Relaxed structures: P42/ncm AuBr(001) on F-43m AlAs(110)

4 cells of AuBr(001) on 3 of AlAs(110), with [110] along [001]; the film is strained by +1.6% and −4.2% in the plane and +1.8% along its normal. The learned potential PET-MAD placed the film on the substrate, for up to three pairs of terminations. DFT then relaxed up to 6 Å on each side of the interface, with the rest of the substrate held and the rest of the film rigid, and the same atoms of each slab alone.

The interface (27 Al, 27 As, 24 Au and 24 Br atoms), relaxed in r2SCAN+rVV10:
102
Lattice="0 5.6672 0 -12.0219 0 0 0 0 50.4" pbc="T T F"
As -10.022 4.08 7.024
As -6.015 4.08 7.024
As -2.008 4.08 7.024
Al -8.018 5.238 7.703
Al -4.011 5.238 7.703
Al -0.003 5.238 7.703
Al -10.018 2.849 9.146
Al -6.01 2.849 9.146
Al -2.003 2.849 9.146
As -8.015 1.425 9.259
As -4.008 1.425 9.259
As -0.001 1.425 9.259
As -10.017 4.222 11.222
As -6.01 4.222 11.222
As -2.003 4.222 11.222
Al -12.02 5.653 11.262
Al -8.013 5.653 11.262
Al -4.006 5.653 11.262
As -8.015 1.417 13.245
As -4.007 1.417 13.245
As 0 1.417 13.245
Al -10.018 2.834 13.245
Al -6.011 2.834 13.245
Al -2.004 2.834 13.245
Al -8.015 0 15.248
Al -4.007 0 15.248
Al 0 0 15.248
As -10.018 4.25 15.248
As -6.011 4.25 15.248
As -2.004 4.25 15.248
As -8.015 1.417 17.252
As -4.007 1.417 17.252
As 0 1.417 17.252
Al -10.018 2.834 17.252
Al -6.011 2.834 17.252
Al -2.004 2.834 17.252
Al -8.018 5.655 19.236
Al -4.004 5.659 19.241
Al -0.006 5.659 19.242
As -10.024 4.229 19.273
As -6.01 4.232 19.269
As -2.005 4.223 19.284
As -8.019 1.437 21.239
As -4.008 1.429 21.255
As -0.006 1.427 21.258
Al -10.024 2.855 21.339
Al -6.013 2.854 21.331
Al -2.006 2.857 21.364
Al -8.022 5.27 22.808
Al -4.004 5.252 22.823
Al -0.007 5.252 22.828
As -10.013 4.085 23.464
As -6.024 4.09 23.45
As -2.007 4.076 23.51
Br -8.152 0.892 26.529
Br -2.156 0.893 26.61
Br -11.244 3.699 26.687
Br -5.078 3.696 26.717
Au -9.641 0.873 28.544
Au -6.678 0.872 28.554
Au -3.636 0.874 28.622
Au -0.663 0.875 28.612
Au -9.68 3.707 28.62
Au -6.647 3.706 28.643
Au -3.627 3.708 28.729
Au -0.667 3.708 28.706
Br -11.124 0.872 30.548
Br -5.196 0.871 30.559
Br -8.176 3.71 30.596
Br -2.134 3.712 30.714
Br -8.161 0.873 32.968
Br -2.15 0.873 32.968
Br -11.166 3.707 32.968
Br -5.155 3.707 32.968
Au -11.162 2.295 35.011
Au -8.159 2.293 35.008
Au -5.151 2.295 35.011
Au -2.148 2.293 35.008
Au -11.164 5.127 35.008
Au -8.157 5.129 35.011
Au -5.153 5.127 35.008
Au -2.146 5.129 35.011
Br -11.168 0.876 37.048
Br -5.157 0.876 37.048
Br -8.162 3.709 37.048
Br -2.151 3.709 37.048
Br -8.154 0.876 39.414
Br -2.143 0.876 39.414
Br -11.159 3.71 39.414
Br -5.148 3.71 39.414
Au -9.663 0.874 41.389
Au -6.652 0.877 41.39
Au -3.652 0.874 41.389
Au -0.641 0.877 41.39
Au -9.657 3.711 41.39
Au -6.657 3.707 41.389
Au -3.646 3.711 41.39
Au -0.646 3.707 41.389
Br -11.163 0.884 43.377
Br -5.152 0.884 43.377
Br -8.157 3.718 43.377
Br -2.146 3.718 43.377

The strained slab of P42/ncm AuBr(001) alone (24 Au and 24 Br atoms), relaxed in r2SCAN+rVV10:
48
Lattice="0 5.6672 0 -12.0219 0 0 0 0 30.24" pbc="T T F"
Br -8.161 0.884 6.766
Br -2.15 0.883 6.759
Br -11.166 3.718 6.763
Br -5.155 3.717 6.762
Au -3.648 0.876 8.749
Au -0.651 0.876 8.749
Au -3.656 3.709 8.75
Au -0.644 3.71 8.749
Au -9.661 0.877 8.751
Au -6.66 0.876 8.752
Au -9.667 3.711 8.751
Au -6.654 3.709 8.75
Br -11.168 0.876 10.726
Br -5.153 0.875 10.726
Br -8.16 3.709 10.726
Br -2.15 3.707 10.726
Br -8.165 0.875 13.072
Br -2.154 0.875 13.072
Br -11.17 3.708 13.072
Br -5.16 3.708 13.072
Au -11.167 2.297 15.114
Au -8.163 2.295 15.111
Au -5.156 2.297 15.114
Au -2.152 2.295 15.111
Au -11.168 5.129 15.111
Au -8.161 5.131 15.114
Au -5.157 5.129 15.111
Au -2.15 5.131 15.114
Br -11.172 0.878 17.152
Br -5.161 0.878 17.152
Br -8.166 3.711 17.152
Br -2.155 3.711 17.152
Br -8.158 0.878 19.518
Br -2.147 0.878 19.518
Br -11.164 3.711 19.518
Br -5.153 3.711 19.518
Au -9.667 0.876 21.493
Au -6.656 0.879 21.494
Au -3.656 0.876 21.493
Au -0.645 0.879 21.494
Au -9.662 3.712 21.494
Au -6.661 3.709 21.493
Au -3.651 3.712 21.494
Au -0.65 3.709 21.493
Br -11.167 0.886 23.481
Br -5.156 0.886 23.481
Br -8.162 3.72 23.481
Br -2.151 3.72 23.481
